Relaxed crystal structures

Sr2LaCu4O8 (Cmmm), relaxed in r2SCAN:
{"group": "Cmmm", "cell": {"a": 3.866, "b": 26.844, "c": 3.809}, "sites": [["Sr", "4i", 0, 0.1363, 0], ["La", "2a", 0, 0, 0], ["Cu", "4j", 0, 0.2866, 0.5], ["Cu", "4j", 0, 0.4324, 0.5], ["O", "4i", 0, 0.4403, 0], ["O", "4j", 0, 0.0605, 0.5], ["O", "4j", 0, 0.2167, 0.5], ["O", "4j", 0, 0.3538, 0.5]]}

Sr2CuCoN2 (Pmmm), relaxed in r2SCAN:
{"group": "Pmmm", "cell": {"a": 3.601, "b": 3.752, "c": 7.599}, "sites": [["Sr", "2q", 0, 0, 0.2491], ["Cu", "1f", 0.5, 0.5, 0], ["Co", "1h", 0.5, 0.5, 0.5], ["N", "1b", 0.5, 0, 0], ["N", "1g", 0, 0.5, 0.5]]}

Sr2Cu2NpS5 (C2/m), relaxed in r2SCAN:
{"group": "C2/m", "cell": {"a": 13.056, "b": 3.983, "c": 9.298, "beta": 116.16}, "sites": [["Sr", "4i", 0.172, 0, 0.6991], ["Cu", "4i", 0.4406, 0, 0.6993], ["Np", "2a", 0, 0, 0], ["S", "2d", 0, 0.5, 0.5], ["S", "4i", 0.1549, 0, 0.3072], ["S", "4i", 0.3848, 0, 0.0707]]}

Sr2Mn2CuAs2O2 (I-4m2), relaxed in r2SCAN:
{"group": "I-4m2", "cell": {"a": 4.059, "c": 18.593}, "sites": [["Sr", "4e", 0, 0, 0.4099], ["Mn", "2a", 0, 0, 0], ["Mn", "2c", 0, 0.5, 0.25], ["Cu", "2d", 0, 0.5, 0.75], ["As", "4e", 0, 0, 0.1706], ["O", "4f", 0, 0.5, 0.5004]]}

Sr2CuCoN2 (P42/mnm), relaxed in r2SCAN:
{"group": "P4_2/mnm", "cell": {"a": 5.202, "c": 7.595}, "sites": [["Sr", "4d", 0, 0.5, 0.25], ["Cu", "2a", 0, 0, 0], ["Co", "2b", 0, 0, 0.5], ["N", "4f", 0.2554, 0.2554, 0]]}
